Relaxed point defects in BaBi2O6 (P-31m)

Each is one defect in a periodic cell, named by the atoms that it adds and removes. Nearby atoms may have rearranged, and its site needn't be the most stable one. Unless it was free, the lattice is the bulk crystal's, which may come from another functional.

One O vacancy (Ba6Bi12O35, charge +1, atomic moments summing to 0.8 μB), loosely relaxed in r2SCAN:
53
Lattice="8.4093 4.8551 0 0 9.7103 0 0 0 11.5586" pbc="T T T"
O 1.73 2.878 1.62
O 7.356 6.713 1.633
O 1.733 6.847 1.64
O 7.828 9.716 1.603
O 7.374 12.73 1.643
O 4.956 4.859 1.675
O 4.544 7.879 1.73
O 4.552 11.547 1.722
Bi 0.014 3.238 2.832
Bi 0.005 6.477 2.84
Bi 5.665 6.463 2.869
Bi 5.669 12.961 2.865
Bi 2.851 1.72 3.01
Bi 2.863 7.978 3.036
O 0.756 4.856 3.979
O 6.395 4.857 4.022
O 6.688 7.904 4.031
O 6.684 11.524 4.038
O 1.044 1.891 4.116
O 3.933 3.091 4.113
O 3.945 6.612 4.138
O 1.058 7.802 4.135
O 3.428 9.708 4.117
Ba 0.008 9.711 5.83
Ba 5.662 9.709 5.825
Ba 2.724 4.85 5.857
O 4.922 4.856 7.433
O 1.709 2.977 7.487
O 1.71 6.732 7.496
O 7.309 6.728 7.456
O 4.504 7.895 7.482
O 2.115 9.71 7.519
O 7.757 9.711 7.472
O 4.501 11.532 7.482
O 7.313 12.698 7.454
Bi 5.574 3.232 8.635
Bi 5.568 6.479 8.635
Bi 2.776 1.614 8.71
Bi 2.782 8.098 8.712
Bi 8.392 8.086 8.681
Bi 8.385 11.337 8.683
O 6.223 4.856 9.836
O 1.039 1.854 9.901
O 3.852 3.023 9.861
O 0.619 4.856 9.887
O 3.855 6.692 9.87
O 6.657 7.822 9.872
O 1.039 7.858 9.899
O 3.419 9.712 9.945
O 6.649 11.59 9.872
Ba 8.259 4.866 11.439
Ba 2.778 4.861 11.531
Ba 5.666 9.706 11.524

One Ba vacancy (Ba5Bi12O36, charge -1, atomic moments summing to 0.8 μB), loosely relaxed in r2SCAN:
53
Lattice="8.4093 4.8551 0 0 9.7103 0 0 0 11.5586" pbc="T T T"
Ba 5.607 9.69 0.003
O 7.302 6.768 1.678
O 4.538 7.862 1.695
O 2.214 9.707 1.677
O 7.742 9.717 1.694
O 4.548 11.554 1.694
O 7.313 12.665 1.675
O 1.787 3.091 1.759
O 4.84 4.851 1.771
O 1.785 6.618 1.772
Bi 2.8 1.616 2.887
Bi 0.001 6.474 2.893
Bi 5.612 6.476 2.887
Bi 2.808 8.089 2.893
Bi 8.407 8.082 2.881
Bi 5.61 12.946 2.894
O 1.065 1.84 4.091
O 3.89 2.968 4.115
O 0.629 4.846 4.112
O 6.283 4.853 4.094
O 3.896 6.733 4.119
O 1.067 7.864 4.097
O 6.682 7.852 4.118
O 3.465 9.711 4.114
O 6.68 11.564 4.115
Ba 2.803 4.856 5.764
Ba 0.002 9.709 5.774
Ba 5.611 9.705 5.786
O 1.735 2.998 7.434
O 4.95 4.85 7.438
O 1.731 6.709 7.432
O 4.517 7.828 7.432
O 7.785 9.717 7.439
O 4.525 11.593 7.434
O 7.347 6.696 7.453
O 2.132 9.708 7.451
O 7.349 12.723 7.458
Bi 0.002 3.232 8.656
Bi 0.006 6.482 8.67
Bi 5.607 6.473 8.657
Bi 2.8 8.088 8.662
Bi 2.804 11.323 8.654
Bi 5.615 12.943 8.663
O 6.629 7.944 9.778
O 3.573 9.711 9.779
O 6.626 11.47 9.793
O 1.1 1.895 9.872
O 3.866 3.007 9.854
O 0.671 4.844 9.855
O 6.199 4.855 9.873
O 3.875 6.699 9.854
O 1.11 7.797 9.872
Ba 2.807 4.871 11.547

One Bi vacancy (Ba6Bi11O36, charge -5), loosely relaxed in r2SCAN:
53
Lattice="8.4093 4.8551 0 0 9.7103 0 0 0 11.5586" pbc="T T T"
Ba 0.087 0.411 0.297
Ba 2.414 4.712 0.292
Ba 5.914 9.442 0.305
O 1.754 2.552 1.34
O 6.926 6.895 1.345
O 8.135 9.967 1.31
O 4.791 4.915 1.625
O 4.541 11.436 1.589
O 7.452 12.8 1.59
O 1.915 6.653 1.931
O 2.031 9.589 1.923
O 4.521 8.053 1.965
Bi 5.608 12.943 2.611
Bi 2.72 1.665 2.887
Bi 0.001 6.382 2.869
Bi 5.683 6.518 2.904
Bi 2.808 8.092 3.166
O 6.415 4.727 3.839
O 6.502 11.482 3.812
O 3.924 3.154 3.855
O 3.85 6.562 4.182
O 0.944 7.956 4.152
O 3.575 9.771 4.19
O 1.464 2.066 4.429
O 0.296 5.116 4.424
O 6.644 7.396 4.461
Ba 2.488 4.575 5.475
Ba 8.342 5.264 5.477
Ba 5.991 9.58 5.473
O 4.906 4.859 7.448
O 4.558 11.523 7.444
O 7.371 12.755 7.438
O 1.723 2.964 7.474
O 1.788 6.647 7.535
O 7.319 6.731 7.481
O 4.575 7.938 7.538
O 2.061 9.697 7.538
O 7.786 9.714 7.468
Bi 5.616 12.944 8.625
Bi 0.003 3.236 8.665
Bi 5.578 6.46 8.672
Bi 2.812 8.094 8.711
Bi 2.835 11.309 8.668
Bi 8.408 11.366 8.66
O 3.848 3.079 9.795
O 6.354 4.845 9.8
O 0.636 4.864 9.847
O 6.629 11.493 9.797
O 1.096 1.884 9.859
O 3.856 6.668 9.896
O 6.695 7.827 9.864
O 1.051 7.891 9.888
O 3.515 9.716 9.895

One Bi vacancy (Ba6Bi11O36, charge -4, atomic moments summing to 0.8 μB), loosely relaxed in r2SCAN:
53
Lattice="8.4093 4.8551 0 0 9.7103 0 0 0 11.5586" pbc="T T T"
Ba 0.056 0.346 0.24
Ba 2.466 4.751 0.238
Ba 5.904 9.475 0.266
O 8.157 9.92 1.334
O 1.703 2.597 1.382
O 6.97 6.896 1.366
O 4.822 4.914 1.628
O 4.499 11.473 1.576
O 7.436 12.747 1.587
O 1.914 6.659 1.911
O 2.021 9.611 1.911
O 4.544 8.069 1.965
Bi 5.608 12.939 2.636
Bi 2.733 1.659 2.885
Bi 0.012 6.378 2.875
Bi 5.695 6.512 2.899
Bi 2.809 8.096 3.138
O 6.502 11.451 3.813
O 3.902 3.152 3.865
O 6.411 4.723 3.858
O 0.958 7.929 4.149
O 3.886 6.603 4.183
O 3.518 9.79 4.204
O 1.406 2.088 4.39
O 0.324 5.076 4.403
O 6.694 7.394 4.443
Ba 2.537 4.635 5.535
Ba 8.33 5.203 5.533
Ba 5.956 9.566 5.513
O 4.91 4.861 7.442
O 4.553 11.524 7.438
O 7.367 12.75 7.432
O 1.72 2.96 7.465
O 1.785 6.654 7.533
O 7.316 6.736 7.478
O 4.57 7.936 7.536
O 2.059 9.699 7.536
O 7.791 9.713 7.461
Bi 5.614 12.943 8.62
Bi 0.004 3.236 8.666
Bi 5.577 6.462 8.673
Bi 2.81 8.097 8.714
Bi 2.834 11.311 8.669
Bi 8.406 11.365 8.659
O 3.848 3.079 9.796
O 6.347 4.843 9.8
O 6.628 11.497 9.798
O 1.101 1.892 9.872
O 0.632 4.866 9.851
O 3.856 6.671 9.899
O 6.696 7.824 9.869
O 1.049 7.887 9.892
O 3.511 9.719 9.9

One interstitial O atom (Ba6Bi12O37, charge -2), loosely relaxed in r2SCAN:
55
Lattice="8.4093 4.8551 0 0 9.7103 0 0 0 11.5586" pbc="T T T"
Ba 2.778 4.863 0
Ba 5.643 9.708 0.044
O 1.772 3.016 1.734
O 4.929 4.866 1.698
O 1.774 6.712 1.747
O 7.373 6.723 1.698
O 4.56 7.898 1.738
O 7.779 9.72 1.724
O 4.552 11.549 1.73
O 7.388 12.728 1.694
O 1.97 9.715 1.933
Bi 0.031 3.241 2.929
Bi 0.025 6.488 2.93
Bi 5.633 6.483 2.89
Bi 5.64 12.953 2.882
Bi 2.824 1.631 2.964
Bi 2.832 8.097 2.97
O 3.924 3.026 4.125
O 0.674 4.865 4.136
O 6.324 4.863 4.077
O 3.922 6.698 4.137
O 6.697 7.855 4.116
O 6.691 11.575 4.116
O 1.109 1.913 4.191
O 1.117 7.804 4.193
O 3.532 9.722 4.152
Ba 2.843 4.87 5.771
Ba 8.397 4.863 5.79
Ba 5.63 9.718 5.794
O 1.662 3.111 7.408
O 4.981 4.867 7.431
O 1.66 6.628 7.425
O 4.595 7.826 7.415
O 2.174 9.726 7.399
O 4.573 11.629 7.402
O 7.355 6.699 7.475
O 7.647 9.717 7.513
O 7.355 12.736 7.467
Bi 2.774 1.72 8.548
Bi 2.784 8.015 8.564
Bi 5.619 3.263 8.666
Bi 5.616 6.465 8.676
Bi 8.367 8.111 8.68
Bi 8.362 11.326 8.689
O 1.054 1.885 9.838
O 3.852 3.102 9.804
O 3.867 6.636 9.837
O 3.54 9.74 9.84
O 0.623 4.857 9.906
O 6.344 4.859 9.863
O 1.057 7.826 9.859
O 6.642 7.868 9.887
O 6.615 11.549 9.875
O 2.992 9.739 11.172
Ba 0.177 9.726 11.54

One interstitial O atom (Ba6Bi12O37, charge -1, atomic moments summing to 0.8 μB), loosely relaxed in r2SCAN:
55
Lattice="8.4093 4.8551 0 0 9.7103 0 0 0 11.5586" pbc="T T T"
Ba 2.783 4.864 0.004
Ba 5.654 9.713 0.048
O 1.77 3.011 1.739
O 4.934 4.865 1.706
O 1.772 6.717 1.747
O 7.374 6.723 1.702
O 4.554 7.892 1.737
O 7.789 9.719 1.724
O 4.548 11.551 1.732
O 7.382 12.721 1.698
O 1.978 9.718 1.93
Bi 0.031 3.241 2.93
Bi 0.027 6.488 2.93
Bi 5.633 6.485 2.891
Bi 5.638 12.951 2.885
Bi 2.831 8.099 2.967
Bi 2.826 11.34 2.964
O 3.922 3.022 4.125
O 0.672 4.865 4.134
O 6.314 4.862 4.076
O 3.921 6.704 4.134
O 6.7 7.854 4.115
O 3.533 9.721 4.146
O 6.695 11.578 4.114
O 1.112 1.913 4.186
O 1.116 7.81 4.186
Ba 2.839 4.867 5.772
Ba 8.392 4.865 5.79
Ba 5.635 9.718 5.79
O 1.67 3.089 7.411
O 4.975 4.867 7.444
O 1.669 6.645 7.421
O 4.577 7.838 7.426
O 2.173 9.724 7.414
O 4.565 11.611 7.417
O 7.345 6.709 7.472
O 7.667 9.719 7.501
O 7.346 12.731 7.469
Bi 2.777 1.715 8.558
Bi 2.782 8.018 8.568
Bi 5.613 3.26 8.672
Bi 5.613 6.47 8.679
Bi 8.37 8.112 8.674
Bi 8.367 11.327 8.68
O 1.058 1.877 9.828
O 3.847 3.084 9.813
O 3.856 6.652 9.832
O 1.061 7.841 9.843
O 3.543 9.731 9.835
O 0.635 4.861 9.889
O 6.323 4.862 9.87
O 6.648 7.871 9.883
O 6.63 11.554 9.873
O 2.993 9.728 11.163
Ba 0.171 9.723 11.545

One interstitial Ba atom (Ba7Bi12O36, charge +2), loosely relaxed in r2SCAN:
55
Lattice="8.4093 4.8551 0 0 9.7103 0 0 0 11.5586" pbc="T T T"
Ba 7.946 4.6 0.028
Ba 2.806 5.356 0.02
Ba 6.059 9.452 0.03
Ba 2.793 11.308 0.019
O 5.032 4.767 1.587
O 7.383 6.816 1.591
O 4.432 7.851 1.595
O 1.644 6.84 1.78
O 7.914 9.72 1.78
O 7.272 12.559 1.774
O 1.889 3.059 2.001
O 2.007 9.809 2.01
O 4.507 11.408 2
Bi 5.608 6.476 2.746
Bi 0.03 3.228 2.992
Bi 2.804 8.113 2.99
Bi 5.595 12.927 2.99
Bi 0 6.472 3.073
Bi 2.803 1.62 3.362
O 6.299 4.917 3.985
O 3.913 6.644 3.985
O 6.614 7.847 3.991
O 0.974 1.85 4.32
O 3.924 3.088 4.314
O 0.553 4.827 4.282
O 1.157 7.768 4.281
O 3.527 9.627 4.309
O 6.71 11.674 4.283
Ba 8.194 4.739 5.811
Ba 2.811 5.098 5.807
Ba 5.812 9.582 5.81
O 1.681 3.095 7.288
O 5.066 4.827 7.338
O 7.296 6.829 7.334
O 4.45 7.762 7.329
O 2.091 9.622 7.278
O 4.634 11.566 7.289
O 1.686 6.65 7.624
O 7.707 9.774 7.631
O 7.411 12.717 7.63
Bi 2.796 1.618 8.233
Bi 0.018 3.22 8.621
Bi 5.584 3.227 8.625
Bi 5.601 6.475 8.55
Bi 2.805 8.115 8.615
Bi 8.402 11.333 8.868
O 1.092 1.684 9.596
O 3.715 3.052 9.601
O 3.593 9.815 9.589
O 6.081 4.866 9.847
O 3.959 6.85 9.839
O 6.753 7.701 9.843
O 0.594 4.768 10.02
O 1.181 7.843 10.019
O 6.628 11.663 10.026

One interstitial Bi atom (Ba6Bi13O36, charge +5), loosely relaxed in r2SCAN:
55
Lattice="8.4093 4.8551 0 0 9.7103 0 0 0 11.5586" pbc="T T T"
Ba 2.788 5.241 0.003
Ba 6.038 9.498 0.016
Bi 2.828 11.294 0.004
Ba 8.04 14.348 0.004
O 1.92 2.875 1.508
O 2.169 9.866 1.516
O 4.405 11.448 1.504
O 5.041 4.809 1.567
O 7.366 6.768 1.591
O 1.641 6.904 1.584
O 4.531 7.836 1.609
O 8.077 9.689 1.571
O 7.248 12.455 1.554
Bi 5.633 6.451 2.822
Bi 2.842 8.026 2.837
Bi 5.673 12.949 2.809
Bi 0.029 6.459 2.891
Bi 8.396 8.092 2.851
Bi 2.833 11.309 3.073
O 3.96 3.018 4.025
O 6.367 4.834 3.966
O 3.878 6.619 3.985
O 1.093 7.9 4.026
O 6.672 7.861 4.007
O 6.639 11.495 4.002
O 1.059 1.883 4.058
O 0.714 4.818 4.051
O 3.48 9.631 4.055
Ba 2.812 4.925 5.785
Ba 5.719 9.644 5.784
Ba 8.342 14.505 5.783
O 1.681 3.006 7.535
O 4.899 4.815 7.535
O 7.386 6.663 7.537
O 2.149 9.626 7.538
O 4.579 11.591 7.511
O 1.767 6.639 7.576
O 4.562 7.927 7.562
O 7.719 9.695 7.562
O 7.38 12.727 7.55
Bi 2.808 11.306 8.504
Bi 0.005 6.457 8.727
Bi 5.607 6.457 8.682
Bi 2.813 8.022 8.745
Bi 8.374 8.096 8.736
Bi 5.662 12.944 8.717
O 0.584 4.809 9.985
O 6.037 4.832 9.975
O 3.992 6.863 9.989
O 6.806 7.606 10.001
O 1.127 7.801 9.973
O 6.679 11.595 9.955
O 1.243 1.739 10.073
O 3.732 2.881 10.057
O 3.483 9.861 10.059

One interstitial Bi atom (Ba6Bi13O36, charge +4, atomic moments summing to 0.9 μB), loosely relaxed in r2SCAN:
55
Lattice="8.4093 4.8551 0 0 9.7103 0 0 0 11.5586" pbc="T T T"
Ba 2.801 5.242 0.004
Ba 6.018 9.492 0.01
Bi 2.823 11.297 0.006
Ba 8.05 14.345 0.003
O 1.89 2.901 1.629
O 5.034 4.803 1.572
O 7.372 6.761 1.589
O 1.656 6.871 1.618
O 4.519 7.835 1.599
O 8.017 9.692 1.606
O 2.163 9.838 1.637
O 4.429 11.469 1.625
O 7.265 12.494 1.597
Bi 5.63 6.454 2.806
Bi 5.65 12.938 2.834
Bi 0.013 3.225 2.857
Bi 0.027 6.456 2.912
Bi 2.838 8.052 2.852
Bi 2.829 11.31 3.143
O 6.347 4.844 3.97
O 3.888 6.635 3.985
O 6.675 7.855 3.993
O 6.658 11.523 4.046
O 1.041 1.87 4.121
O 3.958 3.027 4.099
O 0.704 4.816 4.073
O 1.103 7.875 4.06
O 3.494 9.625 4.116
Ba 2.818 4.963 5.785
Ba 5.746 9.626 5.784
Ba 8.313 14.482 5.785
O 4.599 11.576 7.448
O 1.686 3.02 7.463
O 4.927 4.812 7.506
O 7.382 6.677 7.508
O 4.548 7.89 7.513
O 2.142 9.62 7.464
O 1.753 6.647 7.581
O 7.725 9.698 7.573
O 7.378 12.712 7.565
Bi 2.813 11.307 8.428
Bi 5.61 6.458 8.656
Bi 2.818 8.048 8.721
Bi 8.402 8.082 8.722
Bi 5.637 12.928 8.71
Bi 0.004 6.451 8.752
O 1.214 1.758 9.945
O 3.757 2.9 9.938
O 6.072 4.835 9.942
O 3.476 9.835 9.937
O 0.606 4.8 9.986
O 3.98 6.841 9.951
O 6.787 7.643 9.96
O 1.136 7.805 9.973
O 6.676 11.599 9.97

O in place of one Ba atom (Ba5Bi12O37, charge +2), loosely relaxed in r2SCAN:
54
Lattice="8.4093 4.8551 0 0 9.7103 0 0 0 11.5586" pbc="T T T"
Ba 2.903 4.902 0.045
Ba 5.498 9.575 0.142
O 7.28 6.761 1.647
O 4.476 7.693 1.62
O 2.281 9.669 1.613
O 5.015 4.777 1.732
O 1.702 6.653 1.731
O 7.722 9.74 1.813
O 4.597 11.56 1.81
O 1.826 3.129 1.875
Bi 5.622 6.464 2.891
Bi 8.392 7.984 2.912
Bi 2.82 8.077 2.866
Bi 2.75 11.236 2.906
Bi 5.393 3.272 3.091
Bi 0.177 6.29 3.073
O 6.766 11.675 3.938
O 0.979 1.653 4.042
O 3.845 6.636 4.04
O 1.085 7.837 4.125
O 6.658 7.825 4.135
O 3.5 9.651 4.107
O 6.2 4.84 4.198
O 3.766 2.876 4.26
O 0.636 4.695 4.271
Ba 5.649 9.726 5.794
Ba 2.871 4.884 5.881
Ba 8.401 14.532 5.862
O 1.745 6.766 7.449
O 4.558 7.875 7.406
O 2.106 9.732 7.511
O 4.498 11.58 7.472
O 1.754 3.092 7.579
O 5.079 4.908 7.565
O 7.438 6.722 7.585
O 7.672 9.784 7.725
O 7.34 12.692 7.712
Bi 2.75 1.61 8.737
Bi 5.517 3.212 8.67
Bi 5.665 6.615 8.652
Bi 2.861 8.128 8.657
Bi 0.064 3.27 8.847
Bi 0.17 6.488 8.799
O 3.954 6.686 9.822
O 3.675 9.723 9.763
O 3.885 2.99 9.917
O 6.661 7.94 9.919
O 1.104 1.867 9.992
O 0.714 4.888 10.041
O 1.258 7.794 9.976
O 6.073 4.784 10.167
O 6.772 11.773 10.245
O 7.332 4.288 10.737
O 7.008 12.763 11.307

O in place of one Ba atom (Ba5Bi12O37, charge +4, atomic moments summing to 1.6 μB), loosely relaxed in r2SCAN:
54
Lattice="8.4093 4.8551 0 0 9.7103 0 0 0 11.5586" pbc="T T T"
Ba 5.631 9.667 0.081
O 0.293 2.024 0.619
O 1.452 2.757 1.45
O 4.403 11.568 1.492
O 7.254 12.53 1.518
O 4.924 4.891 1.578
O 2.147 9.596 1.668
O 4.532 7.81 1.834
O 7.769 9.575 1.785
O 1.755 6.498 1.884
Bi 5.546 12.892 2.674
Bi 2.828 11.18 2.812
Bi 8.317 11.385 2.895
Bi 5.339 6.328 3.031
Bi 2.695 8.044 2.966
Bi 0.077 3.368 3.141
O 3.694 3.11 3.789
O 6.201 4.736 4.023
O 6.708 7.613 3.97
O 6.508 11.52 3.983
O 1.108 1.861 4.053
O 0.923 7.923 4.092
O 3.403 9.676 4.145
O 0.549 4.97 4.292
O 3.738 6.689 4.258
Ba 5.594 9.685 5.72
Ba 8.361 4.865 5.766
Ba 2.808 4.717 5.859
O 7.75 9.708 7.421
O 4.5 11.599 7.38
O 4.994 4.86 7.514
O 4.526 7.875 7.468
O 1.679 2.942 7.647
O 7.362 6.635 7.553
O 2.028 9.7 7.62
O 7.406 12.815 7.585
O 1.741 6.67 7.71
Bi 5.586 12.896 8.637
Bi 5.582 6.511 8.664
Bi 2.88 8.135 8.736
Bi 8.308 8.127 8.686
Bi 2.882 11.297 8.688
Bi 8.297 11.278 8.709
O 3.863 3.065 9.831
O 6.541 11.455 9.814
O 0.519 4.831 9.933
O 3.915 6.705 9.913
O 6.633 7.843 9.898
O 3.546 9.737 9.913
O 6.214 4.833 10.041
O 1.197 7.598 9.983
O 1.176 2.037 10.103
O 0.788 1.22 11.259
Ba 2.701 4.929 11.518

O in place of one Ba atom (Ba5Bi12O37, charge -2, atomic moments summing to 1.7 μB), loosely relaxed in r2SCAN:
54
Lattice="8.4093 4.8551 0 0 9.7103 0 0 0 11.5586" pbc="T T T"
Ba 5.592 9.681 0.011
O 7.876 13.593 0.719
O 7.38 12.744 1.564
O 1.775 3.083 1.739
O 7.279 6.736 1.661
O 4.569 7.93 1.738
O 2.165 9.668 1.68
O 7.769 9.699 1.683
O 4.495 11.566 1.676
O 4.776 4.936 1.79
O 1.877 6.6 1.804
Bi 5.614 6.513 2.913
Bi 8.395 8.035 2.853
Bi 2.828 8.121 2.923
Bi 2.754 11.29 2.857
Bi 5.471 3.289 2.965
Bi 0.116 6.382 2.977
O 0.988 1.724 4.015
O 6.707 11.593 4.032
O 3.755 2.953 4.147
O 0.685 4.732 4.147
O 6.686 7.902 4.115
O 3.484 9.742 4.128
O 6.246 4.916 4.155
O 3.917 6.788 4.162
O 1.125 7.858 4.162
Ba 2.835 4.898 5.785
Ba 5.598 9.703 5.803
Ba 8.398 14.553 5.795
O 1.743 3.016 7.421
O 4.954 4.846 7.438
O 1.72 6.712 7.435
O 7.339 6.705 7.448
O 4.51 7.81 7.434
O 2.138 9.709 7.446
O 7.778 9.719 7.453
O 4.53 11.596 7.457
O 7.337 12.71 7.476
Bi 2.789 1.622 8.657
Bi 0.012 3.226 8.655
Bi 5.61 3.248 8.689
Bi 0.008 6.481 8.684
Bi 5.611 6.46 8.665
Bi 2.789 8.089 8.663
O 1.083 1.876 9.845
O 6.619 7.964 9.765
O 3.587 9.712 9.767
O 6.63 11.482 9.826
O 3.862 3.004 9.865
O 0.671 4.847 9.863
O 6.214 4.861 9.882
O 3.869 6.702 9.857
O 1.103 7.81 9.879
Ba 2.799 4.853 11.542

O in place of one Ba atom (Ba5Bi12O37, charge -4), loosely relaxed in r2SCAN:
54
Lattice="8.4093 4.8551 0 0 9.7103 0 0 0 11.5586" pbc="T T T"
Ba 5.676 9.552 0.016
O 7.053 7.206 0.363
O 7.394 6.627 1.576
O 1.78 6.609 1.729
O 4.522 7.814 1.685
O 2.186 9.689 1.676
O 7.765 9.709 1.691
O 4.615 11.427 1.738
O 7.338 12.705 1.723
O 1.908 3.076 1.791
O 4.786 4.733 1.816
Bi 0.001 6.475 2.875
Bi 2.8 8.078 2.865
Bi 2.843 11.259 2.893
Bi 5.63 12.866 2.921
Bi 0.082 3.238 2.961
Bi 5.567 6.403 2.974
O 1.143 1.762 4.143
O 0.718 4.896 4.126
O 3.811 6.698 4.14
O 1.057 7.88 4.065
O 3.514 9.645 4.124
O 6.698 11.472 4.142
O 3.925 2.866 4.168
O 6.25 4.733 4.195
O 6.729 7.787 4.181
Ba 2.854 4.803 5.765
Ba 0.033 9.65 5.763
Ba 5.613 9.667 5.797
O 1.785 2.953 7.385
O 4.965 4.785 7.412
O 7.391 6.619 7.406
O 1.752 6.678 7.391
O 4.516 7.729 7.355
O 2.175 9.669 7.424
O 7.861 9.679 7.361
O 7.371 12.687 7.445
O 4.563 11.542 7.459
Bi 0.041 3.185 8.597
Bi 0.035 6.434 8.643
Bi 5.638 6.418 8.609
Bi 2.831 8.04 8.635
Bi 2.818 11.286 8.665
Bi 5.648 12.911 8.683
O 6.567 8.062 9.542
O 1.088 1.841 9.823
O 0.719 4.795 9.814
O 6.264 4.837 9.843
O 3.911 6.65 9.828
O 3.605 9.659 9.776
O 6.661 11.421 9.797
O 3.885 2.985 9.857
O 1.144 7.745 9.852
Ba 2.826 4.842 11.546

O in place of one Ba atom (Ba5Bi12O37, charge +3, atomic moments summing to 0.9 μB), loosely relaxed in r2SCAN:
54
Lattice="8.4093 4.8551 0 0 9.7103 0 0 0 11.5586" pbc="T T T"
Ba 2.858 4.943 0.087
Ba 5.448 9.523 0.186
O 7.247 6.769 1.624
O 4.416 7.623 1.575
O 2.276 9.657 1.585
O 5.051 4.751 1.684
O 1.628 6.686 1.709
O 1.803 3.125 1.845
O 7.686 9.736 1.819
O 4.584 11.555 1.782
Bi 5.592 6.454 2.872
Bi 8.377 7.975 2.892
Bi 2.796 8.066 2.851
Bi 2.724 11.231 2.872
Bi 5.383 3.258 3.074
Bi 0.149 6.277 3.086
O 0.961 1.642 4.015
O 3.813 6.612 4.014
O 6.758 11.694 3.974
O 1.081 7.812 4.134
O 6.638 7.807 4.114
O 3.492 9.646 4.07
O 3.754 2.849 4.235
O 6.144 4.838 4.194
O 0.611 4.676 4.272
Ba 5.648 9.743 5.701
Ba 2.866 4.857 5.82
Ba 8.381 14.544 5.799
O 4.503 7.927 7.317
O 1.758 6.748 7.427
O 4.466 11.603 7.431
O 2.047 9.769 7.511
O 1.772 3.145 7.622
O 5.123 4.92 7.629
O 7.435 6.751 7.555
O 7.648 9.757 7.742
O 7.352 12.674 7.722
Bi 5.627 6.736 8.553
Bi 2.828 8.166 8.622
Bi 5.524 12.887 8.621
Bi 2.744 1.626 8.735
Bi 0.199 6.445 8.765
Bi 0.064 3.253 8.874
O 3.694 9.739 9.721
O 3.95 6.709 9.768
O 3.969 2.994 9.94
O 1.225 7.816 9.932
O 6.652 7.908 9.931
O 1.134 1.887 10.027
O 0.672 4.888 10.074
O 6.421 4.721 10.255
O 6.842 11.865 10.425
O 7.265 4.447 11.168
O 7.381 12.56 11.419

O in place of one Ba atom (Ba5Bi12O37, charge +1, atomic moments summing to 0.8 μB), loosely relaxed in r2SCAN:
54
Lattice="8.4093 4.8551 0 0 9.7103 0 0 0 11.5586" pbc="T T T"
Ba 2.869 4.937 0.092
Ba 5.499 9.51 0.172
O 2.228 9.673 1.648
O 7.226 6.787 1.663
O 4.433 7.716 1.673
O 4.549 11.527 1.655
O 1.777 3.111 1.789
O 4.907 4.875 1.752
O 1.668 6.659 1.819
O 7.693 9.768 1.868
Bi 5.595 3.233 2.916
Bi 5.579 6.473 2.949
Bi 8.393 7.978 2.896
Bi 2.793 8.119 2.924
Bi 2.802 11.291 2.851
Bi 0.158 6.278 3.187
O 1.044 1.705 4.04
O 3.908 2.913 4.101
O 3.495 9.715 4.114
O 6.175 4.883 4.215
O 3.842 6.748 4.155
O 6.682 7.841 4.157
O 1.072 7.873 4.182
O 6.815 11.586 4.177
O 0.746 4.644 4.257
Ba 2.98 4.793 5.794
Ba 8.368 4.875 5.798
Ba 5.595 9.704 5.756
O 4.566 7.856 7.411
O 1.785 6.697 7.456
O 2.094 9.712 7.495
O 4.479 11.585 7.456
O 1.752 3.081 7.562
O 5.062 4.905 7.575
O 7.42 6.718 7.568
O 7.633 9.771 7.722
O 7.352 12.717 7.706
Bi 2.864 8.113 8.645
Bi 2.741 1.593 8.729
Bi 5.515 3.199 8.664
Bi 5.661 6.602 8.665
Bi 0.056 3.26 8.825
Bi 0.164 6.474 8.761
O 3.673 9.713 9.751
O 3.866 2.988 9.909
O 3.963 6.706 9.855
O 1.249 7.781 9.949
O 6.675 7.913 9.927
O 1.085 1.848 9.963
O 0.705 4.878 10.015
O 6.085 4.758 10.177
O 6.78 11.771 10.247
O 7.331 4.264 10.732
O 7.012 12.754 11.306

O in place of one Ba atom (Ba5Bi12O37, charge +5, atomic moments summing to 2.4 μB), loosely relaxed in r2SCAN:
54
Lattice="8.4093 4.8551 0 0 9.7103 0 0 0 11.5586" pbc="T T T"
Ba 5.672 9.679 0.064
O 0.277 2.033 0.613
O 1.442 2.753 1.466
O 4.962 4.935 1.527
O 4.362 11.608 1.468
O 7.143 12.331 1.514
O 2.122 9.578 1.639
O 1.779 6.521 1.843
O 4.559 7.839 1.817
O 7.833 9.567 1.808
Bi 5.404 3.244 2.677
Bi 2.784 11.16 2.787
Bi 0.015 6.456 2.933
Bi 2.728 8.061 2.94
Bi 5.356 6.363 3.014
Bi 0.086 3.326 3.17
O 3.613 3.111 3.797
O 6.486 11.482 3.771
O 1.079 1.788 4.048
O 6.199 4.72 3.986
O 6.704 7.616 3.987
O 0.92 7.929 4.063
O 3.419 9.684 4.12
O 3.726 6.668 4.217
O 0.548 4.932 4.342
Ba 8.373 4.864 5.833
Ba 5.578 9.681 5.771
Ba 2.818 4.756 5.947
O 7.756 9.725 7.425
O 4.513 11.595 7.403
O 5.026 4.865 7.52
O 7.361 6.662 7.539
O 4.515 7.872 7.463
O 2.03 9.706 7.641
O 7.4 12.797 7.584
O 1.692 2.953 7.657
O 1.755 6.674 7.737
Bi 5.593 6.522 8.661
Bi 8.318 8.136 8.679
Bi 2.882 11.308 8.702
Bi 8.308 11.288 8.721
Bi 5.594 12.908 8.655
Bi 2.886 8.146 8.757
O 3.872 3.07 9.843
O 3.933 6.718 9.919
O 6.641 7.851 9.894
O 3.565 9.75 9.924
O 6.575 11.51 9.862
O 0.485 4.835 9.951
O 1.218 7.585 10.019
O 1.176 2.05 10.118
O 6.221 4.85 10.054
O 0.771 1.24 11.261
Ba 2.683 4.916 11.458
